Relaxed point defects in Ca2SbI (R-3m)

Each is one defect in a periodic cell, named by the atoms that it adds and removes. Nearby atoms may have rearranged, and its site needn't be the most stable one. Unless it was free, the lattice is the bulk crystal's, which may come from another functional.

Na in place of one Ca atom (Ca23I12NaSb12, charge +1), relaxed in r2SCAN+rVV10:
48
Lattice="-9.1985 2.6554 -7.4558 -2.2996 -9.2938 -7.4558 -11.4981 1.3277 7.4558" pbc="T T T"
I -11.491 -3.849 -11.267
Na -11.887 -6.383 -9.395
Ca -6.89 -6.803 -9.059
Ca -9.274 -2.856 -9.047
Ca -13.815 -2.58 -8.988
Sb -9.476 -5.832 -7.495
Sb -18.438 -5.316 -7.489
Sb -4.657 -5.348 -7.455
Sb -6.957 -1.499 -7.483
Sb -11.43 -1.403 -7.456
Sb -22.95 -5.3 -7.42
Sb -13.884 -5.196 -7.444
Ca -4.546 -7.989 -5.881
Ca -11.568 -4.054 -5.869
Ca -6.949 -4.106 -5.856
Ca -20.665 -3.905 -5.906
Ca -16.185 -3.929 -5.887
Ca -13.745 -0.098 -5.891
Ca -9.163 -0.028 -5.888
Ca -8.905 -8.165 -5.581
I -6.79 1.247 -3.806
I -11.594 1.283 -3.785
I -16.089 -6.651 -3.709
I -11.511 -6.618 -3.661
I -6.846 -6.603 -3.679
I -18.439 -2.683 -3.707
I -9.193 -2.667 -3.734
I -4.613 -2.672 -3.741
I -13.791 -2.643 -3.694
I -16.108 1.245 -3.654
Ca -2.208 -1.371 -1.555
Ca -6.816 -1.251 -1.592
Ca -11.432 -1.148 -1.598
Ca -13.761 -5.285 -1.539
Ca -9.225 -5.269 -1.542
Ca -16.056 -1.379 -1.547
Ca -18.432 2.587 -1.538
Ca -13.789 2.688 -1.524
Sb -6.948 -3.892 0.009
Sb -11.452 -3.801 0.002
Sb -4.503 -0.092 0.043
Sb -13.751 0.03 0.014
Sb -8.946 0.535 -0.047
Ca -16.142 1.301 1.532
Ca -13.831 -2.614 1.566
Ca -9.148 -2.482 1.578
Ca -11.5 1.495 1.584
I -11.442 -1.277 3.696

Na in place of one Ca atom (Ca47I24NaSb24, charge -1), relaxed in r2SCAN+rVV10:
96
Lattice="13.7977 7.9661 0 13.7977 -7.9661 0 -4.5992 5.3108 -14.9117" pbc="T T T"
Ca 9.197 2.639 -13.357
Ca -0.014 2.66 -13.357
Ca 4.598 2.651 -13.364
Ca 13.795 2.65 -13.366
Ca 18.404 2.662 -13.358
Ca 2.293 6.64 -13.368
Ca 6.899 6.643 -13.367
Ca 11.491 6.639 -13.367
Ca 16.097 6.637 -13.366
Ca 6.905 -1.336 -13.341
Ca 11.488 -1.335 -13.341
Ca 9.195 10.63 -13.34
I 4.589 0.001 -11.202
I 13.806 0.004 -11.204
I 9.196 0.077 -11.23
I -2.229 3.944 -11.233
I 20.62 3.941 -11.227
I 2.31 3.983 -11.2
I 6.891 3.995 -11.204
I 11.501 3.991 -11.203
I 16.083 3.981 -11.201
I 4.589 7.954 -11.2
I 9.195 7.956 -11.201
I 13.801 7.951 -11.203
Na 9.196 -2.661 -8.965
Ca 13.767 -2.651 -9.02
Ca 2.296 1.327 -9.024
Ca 6.907 1.297 -9.017
Ca 11.486 1.299 -9.019
Ca 16.097 1.327 -9.021
Ca 20.712 1.35 -9.015
Ca 4.597 5.308 -9.028
Ca 9.194 5.304 -9.024
Ca 13.795 5.308 -9.03
Ca 18.425 5.312 -9.015
Ca 11.476 9.317 -9.019
Sb 6.871 -1.315 -7.454
Sb 11.522 -1.313 -7.458
Sb 16.1 -1.329 -7.472
Sb 22.994 2.623 -7.452
Sb 0.001 2.654 -7.466
Sb 4.594 2.657 -7.47
Sb 9.196 2.656 -7.464
Sb 13.798 2.659 -7.471
Sb 18.391 2.651 -7.46
Sb 6.893 6.631 -7.472
Sb 11.496 6.632 -7.475
Sb 16.088 6.636 -7.474
Ca 11.464 -3.963 -5.954
Ca 9.197 -0.039 -5.955
Ca 4.593 -0.002 -5.909
Ca 13.797 0 -5.911
Ca 18.398 -0.002 -5.916
Ca 2.293 3.987 -5.917
Ca 6.894 3.977 -5.916
Ca 11.495 3.978 -5.918
Ca 16.097 3.987 -5.916
Ca 20.725 4 -5.95
Ca 9.194 7.961 -5.91
Ca 13.788 7.966 -5.92
I 9.199 -2.653 -3.726
I 13.807 -2.66 -3.727
I 18.393 -2.654 -3.735
I 2.293 1.325 -3.736
I 6.9 1.334 -3.727
I 11.494 1.336 -3.727
I 16.099 1.329 -3.734
I 20.679 1.318 -3.727
I 25.306 1.321 -3.728
I 9.194 5.305 -3.736
I 13.794 5.313 -3.739
I 18.384 5.302 -3.725
Ca 13.793 -5.315 -1.567
Ca 6.895 -1.33 -1.571
Ca 11.497 -1.334 -1.571
Ca 16.091 -1.336 -1.568
Ca 20.696 -1.325 -1.57
Ca 4.599 2.651 -1.574
Ca 9.198 2.653 -1.571
Ca 13.791 2.654 -1.571
Ca 18.393 2.657 -1.569
Ca 22.997 2.653 -1.576
Ca 11.498 6.642 -1.567
Ca 16.095 6.635 -1.566
Sb 11.493 -3.991 -0.012
Sb 16.099 -3.992 -0.013
Sb 4.594 0.003 -0.016
Sb 9.197 -0.002 -0.011
Sb 13.793 -0.005 -0.012
Sb 18.392 -0.002 -0.012
Sb 22.996 0.005 -0.015
Sb 6.899 3.986 -0.014
Sb 11.5 3.986 -0.014
Sb 16.086 3.98 -0.013
Sb 20.693 3.982 -0.011
Sb 13.797 7.963 -0.001
